Relaxed surfaces of Zr3S4 (Cmmm)

Miller indices refer to the conventional cell with roughly a = 7.3 Å, b = 10.2 Å, c = 3.7 Å. A slab's termination, or an adsorbate's site, needn't be the most stable one. Unless it was free, the lattice is the bulk crystal's, which may come from another functional.

A (110) slab (24 S and 18 Zr atoms), relaxed in r2SCAN+rVV10 with the first 24 atoms held:
42
Lattice="7.3249 0 0 3.6625 6.2651 0 0 0 32.8237" pbc="T T F"
S 1.831 1.088 11.983
S 5.494 1.088 11.983
S 3.662 4.113 12.02
S 7.325 4.113 12.02
Zr 5.494 5.271 13.441
Zr 9.156 5.271 13.441
S 3.662 0.164 14.863
S 7.325 0.164 14.863
S 5.494 3.188 14.9
S 9.156 3.188 14.9
Zr 1.831 1.144 16.412
Zr 5.494 1.144 16.412
Zr 3.662 4.277 16.412
Zr 7.325 4.277 16.412
S 5.494 5.365 17.924
S 9.156 5.365 17.924
S 3.662 2.125 17.961
S 7.325 2.125 17.961
Zr 5.494 3.283 19.382
Zr 9.156 3.283 19.382
S 1.831 1.2 20.841
S 5.494 1.2 20.841
S 3.662 4.44 20.804
S 7.325 4.44 20.804
Zr 1.831 1.058 8.025
S 3.799 2.155 8.852
S 7.188 2.155 8.852
S 5.494 5.113 8.939
S 9.156 5.227 8.985
Zr 1.831 3.022 10.348
Zr 3.645 0.04 10.418
Zr 7.343 0.04 10.418
Zr 5.494 3.076 10.466
Zr 3.645 2.249 22.405
Zr 7.343 2.249 22.405
Zr 9.156 5.477 22.357
Zr 5.494 5.532 22.476
S 5.494 3.327 23.839
S 9.156 3.441 23.885
S 3.799 0.134 23.972
S 7.188 0.134 23.972
Zr 1.831 1.231 24.799

A (010) slab (24 S and 18 Zr atoms), relaxed in r2SCAN+rVV10 with the first 20 atoms held:
42
Lattice="3.6625 0 0 0 14.6409 0 0 0 30.2541" pbc="T T F"
S 1.831 1.797 12.585
Zr 0 3.66 12.585
S 1.831 5.523 12.585
S 1.831 9.118 12.585
Zr 0 10.981 12.585
S 1.831 12.844 12.585
S 0 0 15.018
S 0 7.32 15.018
Zr 1.831 1.83 15.127
Zr 1.831 5.49 15.127
Zr 1.831 9.151 15.127
Zr 1.831 12.811 15.127
S 0 3.66 15.236
S 0 10.981 15.236
Zr 0 0 17.669
S 1.831 1.863 17.669
S 1.831 5.457 17.669
Zr 0 7.32 17.669
S 1.831 9.184 17.669
S 1.831 12.778 17.669
S 1.831 1.728 7.476
S 1.831 12.898 7.468
Zr 0 14.633 7.787
S 0 7.321 9.603
S 0 3.769 9.847
S 0 10.874 9.848
Zr 1.831 2.052 10.104
Zr 1.831 12.593 10.1
S 0 0 10.244
Zr 1.831 5.449 10.211
Zr 1.831 9.192 10.21
S 0 3.66 20.01
Zr 1.831 9.11 20.044
Zr 1.831 12.852 20.043
Zr 1.831 1.609 20.15
Zr 1.831 5.708 20.154
S 0 7.427 20.406
S 0 14.532 20.407
S 0 10.98 20.651
Zr 0 3.669 22.467
S 1.831 1.932 22.778
S 1.831 5.403 22.786

A (150) slab (48 S and 36 Zr atoms), relaxed in r2SCAN+rVV10 with the first 30 atoms held:
84
Lattice="7.3249 0 0 0 18.9944 0 0 0 26.7579" pbc="T T F"
Zr 1.831 5.971 11.419
Zr 5.494 5.971 11.419
S 0 4.178 11.804
S 3.662 4.178 11.804
S 1.831 13.736 11.9
S 5.494 13.736 11.9
Zr 1.831 2.444 12.399
Zr 5.494 2.444 12.399
Zr 0 11.941 12.399
Zr 3.662 11.941 12.399
S 1.831 10.146 12.898
S 5.494 10.146 12.898
S 0 0.71 12.994
S 3.662 0.71 12.994
Zr 1.831 17.912 13.379
Zr 5.494 17.912 13.379
S 0 16.119 13.764
S 3.662 16.119 13.764
S 1.831 6.683 13.86
S 5.494 6.683 13.86
Zr 0 4.888 14.359
Zr 3.662 4.888 14.359
Zr 1.831 14.385 14.359
Zr 5.494 14.385 14.359
S 1.831 3.093 14.858
S 5.494 3.093 14.858
S 0 12.651 14.954
S 3.662 12.651 14.954
Zr 1.831 10.858 15.339
Zr 5.494 10.858 15.339
S 0.133 18.05 7.838
S 3.529 18.05 7.838
Zr 5.494 0.476 7.897
S 5.494 8.716 7.852
S 1.831 8.716 7.992
S 0.002 14.555 8.536
S 3.66 14.555 8.536
Zr 1.831 16.421 8.706
Zr 5.494 16.569 8.705
Zr 3.716 7.14 8.765
Zr 7.271 7.14 8.765
S 5.494 5.307 8.889
S 1.831 5.391 8.901
Zr 5.494 13.033 9.629
Zr 1.831 12.928 9.662
S 3.725 11.234 9.767
S 7.262 11.234 9.767
S 1.831 1.573 9.964
S 5.494 1.69 9.972
Zr 5.494 9.376 10.381
Zr 1.831 9.662 10.409
Zr 3.67 18.819 10.407
Zr 7.317 18.819 10.407
S 1.831 17.057 11.018
S 5.494 17.029 11.058
S 0.049 7.821 11.187
S 3.614 7.821 11.187
S 3.711 9.008 15.571
S 7.276 9.008 15.571
S 1.831 18.795 15.7
S 5.494 18.766 15.74
Zr 5.494 7.167 16.349
Zr 1.831 7.453 16.377
Zr 0.008 17.004 16.351
Zr 3.655 17.004 16.351
S 1.831 15.139 16.786
S 5.494 15.256 16.794
S 0.063 5.594 16.991
S 3.6 5.594 16.991
Zr 1.831 3.795 17.129
Zr 5.494 3.901 17.096
S 5.494 11.438 17.857
S 1.831 11.522 17.869
Zr 0.054 9.689 17.993
Zr 3.609 9.689 17.993
Zr 1.831 0.26 18.053
Zr 5.494 0.408 18.052
S 3.665 2.274 18.222
S 7.323 2.274 18.222
S 5.494 8.113 18.766
S 1.831 8.113 18.906
Zr 1.831 16.352 18.861
S 3.796 17.773 18.92
S 7.192 17.773 18.92

A (100) slab (32 S and 24 Zr atoms), relaxed in r2SCAN+rVV10 with the first 22 atoms held:
56
Lattice="7.3249 0 0 3.6625 10.1694 0 0 0 29.6409" pbc="T T F"
S 1.831 0 12.957
S 5.494 0 12.957
Zr 1.831 2.542 12.99
Zr 5.494 2.542 12.99
S 1.831 5.085 13.023
S 5.494 5.085 13.023
Zr 5.494 7.627 12.99
Zr 9.156 7.627 12.99
Zr 0 0 14.82
Zr 3.662 0 14.82
S 3.662 2.652 14.82
S 7.325 2.652 14.82
S 3.662 7.518 14.82
S 7.325 7.518 14.82
S 1.831 5.085 16.618
S 5.494 5.085 16.618
S 1.831 0 16.684
S 5.494 0 16.684
Zr 1.831 2.542 16.651
Zr 5.494 2.542 16.651
Zr 5.494 7.627 16.651
Zr 9.156 7.627 16.651
S 3.662 2.432 7.459
S 7.325 7.738 7.459
Zr 3.662 0 7.982
S 1.831 5.085 9.226
S 5.494 5.085 9.226
S 1.662 0 9.298
S 5.663 0 9.298
Zr 2.044 2.598 9.524
Zr 5.281 2.598 9.524
Zr 5.707 7.571 9.524
Zr 8.943 7.571 9.524
S 7.325 2.539 11.101
Zr 3.662 4.938 11.121
Zr 7.325 5.232 11.121
S 3.662 7.631 11.101
S 3.662 2.322 11.293
S 7.325 7.848 11.293
S 7.325 2.322 18.348
S 3.662 7.848 18.348
S 3.662 2.539 18.54
Zr 7.325 4.938 18.52
Zr 3.662 5.232 18.52
S 7.325 7.631 18.54
Zr 1.618 2.598 20.117
Zr 5.707 2.598 20.117
Zr 5.281 7.571 20.117
Zr 9.369 7.571 20.117
S 2.001 0 20.343
S 5.324 0 20.343
S 1.831 5.085 20.415
S 5.494 5.085 20.415
Zr 0 0 21.659
S 7.325 2.432 22.182
S 3.662 7.738 22.182
